Relaxed structures from a DFT study of the asymmetric 45.0° tilt grain boundary about [110], (-2 2 7)/(-5 5 3) in CsCl-type RuAl

They can include metastable forms and reference structures, such as a clean host or a free molecule. Learned potentials proposed many of the starting structures, and made any amorphous part.

A form of the boundary (260 Al and 260 Ru atoms), relaxed in r2SCAN:
520
Lattice="8.4373 0 0.0015 2.1093 16.0635 0.0024 -0.016 -4.1842 51.6122" pbc="T T T"
Al 1.055 8.032 0
Al 5.273 8.032 0
Ru 3.164 3.535 0.188
Ru 7.383 3.535 0.188
Al 3.164 15.07 0.398
Al 7.383 15.07 0.398
Ru 5.273 10.557 0.601
Ru 9.492 10.557 0.601
Al 3.164 6.069 0.783
Al 7.383 6.069 0.783
Ru 1.055 1.553 0.978
Ru 5.274 1.553 0.978
Al 5.273 13.093 1.186
Al 9.492 13.093 1.186
Ru 3.164 8.595 1.389
Ru 7.383 8.595 1.389
Al 1.055 4.098 1.562
Al 5.274 4.098 1.562
Ru 5.274 15.636 1.766
Ru 9.492 15.636 1.766
Al 3.164 11.116 1.983
Al 7.383 11.116 1.983
Ru 1.055 6.632 2.174
Ru 5.274 6.632 2.174
Al 3.165 2.121 2.342
Al 7.383 2.121 2.342
Ru 3.164 13.651 2.566
Ru 7.383 13.651 2.566
Al 5.274 9.154 2.776
Al 9.492 9.154 2.776
Ru 3.165 4.661 2.945
Ru 7.384 4.661 2.945
Al 1.055 0.136 3.134
Al 5.274 0.136 3.134
Ru 5.274 11.68 3.358
Ru 9.493 11.68 3.358
Al 3.165 7.192 3.561
Al 7.383 7.192 3.561
Ru 1.056 2.687 3.716
Ru 5.274 2.687 3.716
Al 5.274 14.221 3.931
Al 9.493 14.221 3.931
Ru 3.165 9.711 4.166
Ru 7.383 9.711 4.166
Al 1.056 5.228 4.328
Al 5.274 5.228 4.328
Ru 3.165 0.708 4.494
Ru 7.384 0.708 4.494
Al 3.165 12.223 4.751
Al 7.384 12.223 4.751
Ru 5.274 7.762 4.959
Ru 9.493 7.762 4.959
Al 3.165 3.248 5.09
Al 7.384 3.248 5.09
Ru 3.165 14.779 5.293
Ru 7.383 14.779 5.293
Al 5.274 10.269 5.561
Al 9.492 10.269 5.561
Ru 3.165 5.787 5.718
Ru 7.384 5.787 5.718
Al 1.056 1.263 5.862
Al 5.274 1.263 5.862
Ru 5.275 12.794 6.089
Ru 9.493 12.794 6.089
Al 3.165 8.312 6.363
Al 7.383 8.312 6.363
Ru 1.056 3.806 6.461
Ru 5.275 3.806 6.461
Al 5.274 15.366 6.634
Al 9.493 15.366 6.634
Ru 3.165 10.795 6.961
Ru 7.383 10.795 6.961
Al 1.056 6.375 7.094
Al 5.275 6.375 7.094
Ru 3.165 1.827 7.228
Ru 7.384 1.827 7.228
Al 3.165 13.37 7.436
Al 7.384 13.37 7.436
Al 3.165 4.363 7.84
Al 7.384 4.363 7.84
Ru 5.274 8.89 7.819
Ru 9.493 8.89 7.819
Ru 1.056 -0.147 8.024
Ru 5.274 -0.147 8.024
Al 5.274 11.375 8.299
Al 9.493 11.375 8.299
Ru 3.165 6.922 8.523
Ru 7.384 6.922 8.523
Al 1.056 2.325 8.599
Al 5.275 2.325 8.599
Ru 5.275 13.972 8.765
Ru 9.493 13.972 8.765
Ru 1.056 4.926 9.176
Ru 5.275 4.926 9.176
Al 3.165 0.404 9.382
Al 7.384 0.404 9.382
Al 3.165 9.402 9.376
Al 7.384 9.402 9.376
Ru 3.165 11.934 9.621
Ru 7.384 11.934 9.621
Ru 3.166 2.85 9.964
Ru 7.384 2.85 9.964
Al 5.275 7.467 9.964
Al 9.493 7.467 9.964
Al 3.166 14.495 10.14
Al 7.384 14.495 10.14
Al 3.166 5.389 10.569
Al 7.384 5.389 10.569
Al 5.274 12.652 10.731
Al 9.493 12.652 10.731
Ru 1.056 0.895 11.042
Ru 5.275 0.895 11.042
Al 1.056 3.432 11.044
Al 5.275 3.432 11.044
Ru 5.275 10.096 11.025
Ru 9.493 10.096 11.025
Ru 3.165 7.8 11.393
Ru 7.384 7.8 11.393
Ru 3.166 -0.89 11.563
Ru 7.385 -0.89 11.564
Ru 1.057 5.772 12.044
Ru 5.275 5.772 12.044
Al 3.165 11.497 12.069
Al 7.384 11.497 12.069
Al 3.166 1.789 12.398
Al 7.384 1.789 12.398
Al 5.275 8.179 12.834
Al 9.493 8.179 12.834
Ru 5.274 13.028 13.065
Ru 9.493 13.027 13.065
Al 3.165 14.552 13.169
Al 7.383 14.552 13.169
Ru 1.056 3.219 13.354
Ru 5.275 3.219 13.354
Ru 3.165 9.455 13.407
Ru 7.384 9.455 13.407
Al 3.165 4.681 13.509
Al 7.384 4.681 13.509
Ru 3.164 -0.31 13.991
Ru 7.383 -0.31 13.991
Al 5.274 10.724 14.067
Al 9.493 10.724 14.067
Ru 1.056 5.94 14.44
Ru 5.274 5.94 14.44
Ru 3.164 12.257 14.547
Ru 7.383 12.257 14.547
Al 1.055 1.025 14.563
Al 5.274 1.025 14.563
Al 3.165 7.359 14.874
Al 7.384 7.359 14.874
Ru 3.164 2.403 14.985
Ru 7.383 2.403 14.985
Ru 5.274 8.608 15.4
Ru 9.493 8.608 15.4
Al 5.273 13.597 15.454
Al 9.492 13.597 15.454
Ru 1.055 -1.113 15.836
Ru 5.273 -1.113 15.836
Al 1.055 3.743 15.803
Al 5.274 3.743 15.803
Al 3.165 10.041 15.998
Al 7.383 10.041 15.998
Ru 3.164 5.161 16.164
Ru 7.383 5.161 16.164
Al 3.164 0.264 16.534
Al 7.383 0.264 16.534
Ru 5.274 11.368 16.598
Ru 9.492 11.368 16.598
Al 1.055 6.519 16.966
Al 5.273 6.519 16.966
Ru 1.055 1.592 17.067
Ru 5.273 1.592 17.067
Al 3.164 12.748 17.201
Al 7.383 12.748 17.201
Ru 3.164 7.883 17.409
Ru 7.383 7.883 17.409
Al 3.164 2.978 17.597
Al 7.383 2.978 17.597
Ru 5.273 14.124 17.857
Ru 9.491 14.124 17.857
Al 5.273 9.22 17.986
Al 9.492 9.22 17.986
Ru 1.054 4.329 18.234
Ru 5.273 4.329 18.234
Al 1.054 -0.585 18.407
Al 5.273 -0.585 18.407
Ru 3.164 10.578 18.568
Ru 7.382 10.578 18.568
Al 3.163 5.695 18.763
Al 7.382 5.695 18.763
Ru 3.164 0.795 19.013
Ru 7.382 0.795 19.013
Al 5.273 11.926 19.151
Al 9.492 11.926 19.151
Ru 5.272 7.055 19.414
Ru 9.491 7.055 19.414
Al 1.054 2.146 19.585
Al 5.273 2.146 19.585
Ru 3.163 13.296 19.762
Ru 7.382 13.296 19.762
Al 3.163 8.412 19.949
Al 7.382 8.412 19.949
Ru 3.163 3.511 20.155
Ru 7.382 3.511 20.155
Al 3.163 -1.396 20.366
Al 7.382 -1.396 20.367
Ru 5.272 9.765 20.541
Ru 9.491 9.765 20.541
Al 1.054 4.863 20.756
Al 5.272 4.863 20.756
Ru 1.054 -0.039 20.948
Ru 5.272 -0.039 20.948
Al 3.163 11.119 21.113
Al 7.381 11.119 21.113
Ru 3.163 6.227 21.322
Ru 7.381 6.227 21.322
Al 3.163 1.328 21.534
Al 7.381 1.328 21.534
Ru 5.272 12.478 21.706
Ru 9.491 12.478 21.706
Al 5.272 7.587 21.929
Al 9.491 7.587 21.929
Ru 1.053 2.681 22.114
Ru 5.272 2.681 22.114
Al 3.162 13.841 22.298
Al 7.381 13.841 22.298
Ru 3.163 8.946 22.489
Ru 7.381 8.946 22.489
Al 3.162 4.043 22.689
Al 7.381 4.043 22.689
Ru 3.162 -0.861 22.891
Ru 7.381 -0.861 22.891
Al 5.272 10.302 23.074
Al 9.49 10.302 23.074
Ru 1.053 5.401 23.279
Ru 5.271 5.401 23.279
Al 1.053 0.501 23.476
Al 5.271 0.501 23.476
Ru 3.162 11.662 23.655
Ru 7.38 11.662 23.655
Al 3.162 6.764 23.855
Al 7.38 6.764 23.855
Ru 3.162 1.861 24.06
Ru 7.38 1.861 24.06
Al 5.271 13.022 24.243
Al 9.489 13.022 24.243
Ru 5.271 8.124 24.445
Ru 9.49 8.124 24.445
Al 1.052 3.22 24.64
Al 5.27 3.22 24.64
Ru 1.052 -1.681 24.834
Ru 5.27 -1.681 24.834
Al 3.161 9.485 25.022
Al 7.38 9.485 25.022
Ru 3.161 4.583 25.224
Ru 7.379 4.583 25.224
Al 3.161 -0.317 25.423
Al 7.379 -0.317 25.423
Ru 5.27 10.845 25.605
Ru 9.489 10.845 25.605
Al 1.051 5.943 25.806
Al 5.27 5.943 25.806
Ru 1.042 1.035 26.011
Ru 5.261 1.035 26.011
Al 3.151 12.196 26.193
Al 7.37 12.196 26.193
Ru 3.151 7.297 26.392
Ru 7.37 7.297 26.392
Al 3.151 2.395 26.594
Al 7.369 2.395 26.594
Ru 5.26 13.56 26.782
Ru 9.479 13.56 26.782
Al 5.26 8.659 26.976
Al 9.479 8.659 26.976
Ru 1.041 3.755 27.171
Ru 5.26 3.755 27.171
Al 1.041 -1.143 27.373
Al 5.26 -1.143 27.373
Ru 3.15 10.018 27.556
Ru 7.369 10.018 27.556
Al 3.15 5.115 27.761
Al 7.369 5.115 27.761
Ru 3.15 0.217 27.961
Ru 7.369 0.217 27.961
Al 5.259 11.379 28.14
Al 9.478 11.379 28.14
Ru 5.259 6.478 28.337
Ru 9.478 6.478 28.337
Al 1.04 1.577 28.542
Al 5.259 1.577 28.542
Ru 3.15 12.74 28.725
Ru 7.368 12.74 28.725
Al 3.15 7.836 28.927
Al 7.368 7.836 28.927
Ru 3.149 2.934 29.127
Ru 7.368 2.934 29.127
Al 3.15 -1.961 29.318
Al 7.368 -1.961 29.318
Ru 5.259 9.199 29.503
Ru 9.478 9.199 29.503
Al 1.04 4.292 29.687
Al 5.259 4.292 29.687
Ru 1.04 -0.599 29.911
Ru 5.259 -0.599 29.911
Al 3.149 10.552 30.082
Al 7.368 10.552 30.082
Ru 3.149 5.653 30.294
Ru 7.368 5.653 30.294
Al 3.149 0.761 30.503
Al 7.368 0.761 30.503
Ru 5.258 11.918 30.668
Ru 9.477 11.918 30.668
Al 5.258 7.017 30.86
Al 9.477 7.017 30.86
Ru 1.04 2.115 31.075
Ru 5.258 2.115 31.075
Al 3.149 13.276 31.25
Al 7.368 13.276 31.25
Ru 3.149 8.368 31.461
Ru 7.367 8.368 31.461
Al 3.149 3.467 31.667
Al 7.368 3.467 31.667
Ru 3.149 -1.417 31.854
Ru 7.367 -1.417 31.854
Al 5.258 9.733 32.031
Al 9.476 9.733 32.031
Ru 1.04 4.824 32.202
Ru 5.258 4.824 32.202
Al 1.039 -0.047 32.465
Al 5.258 -0.047 32.465
Ru 3.148 11.085 32.604
Ru 7.367 11.085 32.604
Al 3.149 6.185 32.853
Al 7.367 6.185 32.853
Ru 3.148 1.301 33.048
Ru 7.367 1.301 33.048
Al 5.258 12.464 33.209
Al 9.476 12.464 33.209
Ru 5.258 7.55 33.382
Ru 9.477 7.55 33.382
Al 1.039 2.66 33.63
Al 5.257 2.66 33.63
Ru 1.039 -2.245 33.759
Ru 5.258 -2.245 33.759
Al 3.148 8.901 34.019
Al 7.367 8.901 34.019
Ru 3.148 3.996 34.207
Ru 7.367 3.996 34.207
Al 3.148 -0.869 34.415
Al 7.366 -0.869 34.415
Ru 5.257 10.287 34.549
Ru 9.476 10.287 34.549
Al 5.257 5.361 34.65
Al 9.476 5.361 34.65
Ru 1.038 0.511 35.019
Ru 5.257 0.511 35.019
Al 3.148 11.616 35.082
Al 7.366 11.616 35.082
Ru 3.148 6.719 35.452
Ru 7.366 6.719 35.452
Al 3.147 1.838 35.618
Al 7.366 1.838 35.618
Al 5.257 8.136 35.813
Al 9.476 8.136 35.813
Ru 5.257 12.992 35.78
Ru 9.476 12.992 35.78
Al 1.038 -1.718 36.162
Al 5.257 -1.718 36.162
Ru 1.038 3.271 36.217
Ru 5.257 3.271 36.217
Ru 3.147 9.476 36.632
Ru 7.366 9.476 36.632
Al 3.147 4.521 36.742
Al 7.366 4.521 36.742
Ru 3.148 -0.378 37.069
Ru 7.366 -0.378 37.069
Al 5.257 10.854 37.053
Al 9.475 10.854 37.053
Ru 5.256 5.939 37.176
Ru 9.475 5.939 37.176
Al 1.038 1.156 37.55
Al 5.256 1.156 37.55
Ru 3.148 12.189 37.625
Ru 7.366 12.189 37.625
Al 3.147 7.199 38.107
Al 7.365 7.199 38.107
Ru 3.147 2.425 38.209
Ru 7.365 2.425 38.209
Ru 5.256 8.66 38.262
Ru 9.475 8.66 38.262
Al 3.147 -2.673 38.447
Al 7.366 -2.673 38.447
Ru 1.038 -1.148 38.551
Ru 5.257 -1.148 38.551
Al 1.037 3.7 38.782
Al 5.256 3.7 38.782
Al 3.146 10.09 39.218
Al 7.365 10.09 39.218
Al 3.147 0.382 39.547
Al 7.365 0.382 39.547
Ru 5.255 6.107 39.572
Ru 9.474 6.107 39.572
Ru 3.146 12.769 40.053
Ru 7.365 12.769 40.053
Ru 3.147 4.08 40.223
Ru 7.365 4.08 40.223
Ru 1.037 1.784 40.591
Ru 5.256 1.784 40.591
Al 5.256 8.447 40.572
Al 9.475 8.447 40.572
Ru 5.256 10.984 40.574
Ru 9.475 10.984 40.574
Al 1.038 -0.772 40.885
Al 5.256 -0.772 40.885
Al 3.146 6.491 41.047
Al 7.365 6.491 41.047
Al 3.146 -2.616 41.476
Al 7.365 -2.616 41.476
Al 1.037 4.413 41.652
Al 5.256 4.413 41.652
Ru 3.146 9.029 41.652
Ru 7.365 9.029 41.652
Ru 3.147 -0.054 41.995
Ru 7.365 -0.054 41.995
Al 3.147 2.477 42.241
Al 7.366 2.477 42.241
Al 3.147 11.475 42.234
Al 7.366 11.475 42.234
Ru 5.256 6.954 42.44
Ru 9.474 6.954 42.44
Ru 1.037 -2.092 42.851
Ru 5.256 -2.092 42.851
Al 5.256 9.554 43.017
Al 9.475 9.554 43.017
Ru 3.147 4.957 43.093
Ru 7.365 4.957 43.093
Al 1.038 0.504 43.318
Al 5.257 0.504 43.317
Ru 5.256 12.026 43.592
Ru 9.475 12.026 43.592
Ru 1.038 2.99 43.797
Ru 5.256 2.99 43.797
Al 3.147 7.516 43.776
Al 7.365 7.516 43.776
Al 3.147 -1.49 44.18
Al 7.365 -1.49 44.18
Ru 3.147 10.052 44.388
Ru 7.366 10.052 44.388
Al 5.256 5.504 44.522
Al 9.475 5.504 44.522
Ru 3.147 1.084 44.655
Ru 7.366 1.084 44.655
Al 1.038 -3.487 44.982
Al 5.257 -3.487 44.982
Ru 5.256 8.073 45.155
Ru 9.475 8.073 45.155
Al 3.147 3.567 45.253
Al 7.366 3.567 45.253
Ru 1.037 -0.914 45.527
Ru 5.256 -0.914 45.527
Al 5.256 10.616 45.754
Al 9.475 10.616 45.754
Ru 3.147 6.092 45.898
Ru 7.366 6.092 45.898
Al 1.038 1.611 46.055
Al 5.257 1.611 46.055
Ru 3.147 -2.9 46.324
Ru 7.366 -2.9 46.324
Al 3.147 8.631 46.526
Al 7.365 8.631 46.526
Ru 1.038 4.118 46.657
Ru 5.256 4.118 46.657
Al 3.147 -0.344 46.865
Al 7.366 -0.344 46.865
Ru 3.147 11.171 47.122
Ru 7.366 11.171 47.122
Al 5.256 6.651 47.288
Al 9.475 6.651 47.288
Ru 3.147 2.168 47.45
Ru 7.366 2.168 47.45
Al 1.038 -2.341 47.686
Al 5.257 -2.341 47.686
Ru 5.256 9.192 47.9
Ru 9.475 9.192 47.9
Al 3.147 4.687 48.055
Al 7.366 4.687 48.055
Ru 1.038 0.199 48.258
Ru 5.256 0.199 48.258
Al 5.257 11.743 48.482
Al 9.475 11.743 48.482
Ru 3.147 7.218 48.671
Ru 7.366 7.218 48.671
Al 1.038 2.725 48.84
Al 5.257 2.725 48.84
Ru 3.148 -1.771 49.05
Ru 7.366 -1.771 49.05
Al 3.147 9.758 49.274
Al 7.366 9.758 49.274
Ru 5.257 5.247 49.442
Ru 9.475 5.247 49.442
Al 3.147 0.763 49.633
Al 7.366 0.763 49.633
Ru 1.038 -3.757 49.85
Ru 5.257 -3.757 49.85
Al 5.257 7.781 50.054
Al 9.475 7.781 50.054
Ru 3.148 3.285 50.227
Ru 7.366 3.285 50.227
Al 1.039 -1.214 50.43
Al 5.257 -1.214 50.43
Ru 5.257 10.326 50.638
Ru 9.475 10.326 50.638
Al 3.148 5.811 50.833
Al 7.366 5.811 50.833
Ru 1.039 1.322 51.015
Ru 5.257 1.322 51.015
Al 3.148 -3.191 51.218
Al 7.367 -3.191 51.218
Ru 3.148 8.344 51.428
Ru 7.366 8.344 51.428
